Relaxed crystal structures

Hf2AgN (P63/mmc), relaxed in r2SCAN:
{"group": "P6_3/mmc", "cell": {"a": 3.215, "c": 14.354}, "sites": [["Hf", "4f", "1/3", "2/3", 0.5868], ["Ag", "2c", "1/3", "2/3", 0.25], ["N", "2a", 0, 0, 0]]}

Hf2GaN (P63/mmc), relaxed in PBEsol:
{"group": "P6_3/mmc", "cell": {"a": 3.184, "c": 13.78}, "sites": [["Hf", "4f", "1/3", "2/3", 0.5909], ["Ga", "2c", "1/3", "2/3", 0.25], ["N", "2a", 0, 0, 0]]}
